Relaxed surfaces of BaPt (P63/mmc)

Miller indices refer to the conventional cell with roughly a = 5.1 Å, c = 5.4 Å. A slab's termination, or an adsorbate's site, needn't be the most stable one. Unless it was free, the lattice is the bulk crystal's, which may come from another functional.

A (10-10) slab (4 Ba and 4 Pt atoms), relaxed in r2SCAN:
8
Lattice="5.0825 0 0 0 5.4517 0 0 0 23.1359" pbc="T T F"
Ba 0 4.089 7.986
Pt 2.541 0.016 9.35
Pt 2.541 2.71 9.35
Ba 0 1.363 10.876
Ba 2.541 4.089 12.26
Pt 0 2.742 13.786
Pt 0 5.436 13.786
Ba 2.541 1.363 15.15

A (10-10) slab with H added as an adsorbate (4 Ba, 1 H and 4 Pt atoms), relaxed in r2SCAN with the first 4 atoms held:
9
Lattice="5.0825 0 0 0 5.4517 0 0 0 23.1359" pbc="T T F"
Ba 0 4.089 6.736
Pt 2.541 0.016 8.1
Pt 2.541 2.71 8.1
Ba 0 1.363 9.626
Ba 2.561 4.089 11.071
Pt 0.126 0.058 12.636
Pt 0.126 2.668 12.636
H 4.541 4.089 13.378
Ba 2.696 1.363 14.099

A (10-10) slab with H added as an adsorbate (4 Ba, 1 H and 4 Pt atoms), relaxed in r2SCAN with the first 4 atoms held:
9
Lattice="5.0825 0 0 0 5.4517 0 0 0 23.1359" pbc="T T F"
Ba 0 4.089 6.736
Pt 2.541 0.016 8.1
Pt 2.541 2.71 8.1
Ba 0 1.363 9.626
Ba 2.541 4.087 10.973
Pt 0 2.812 12.567
Pt 0 5.351 12.568
H 0 1.356 13.501
Ba 2.541 1.359 13.971
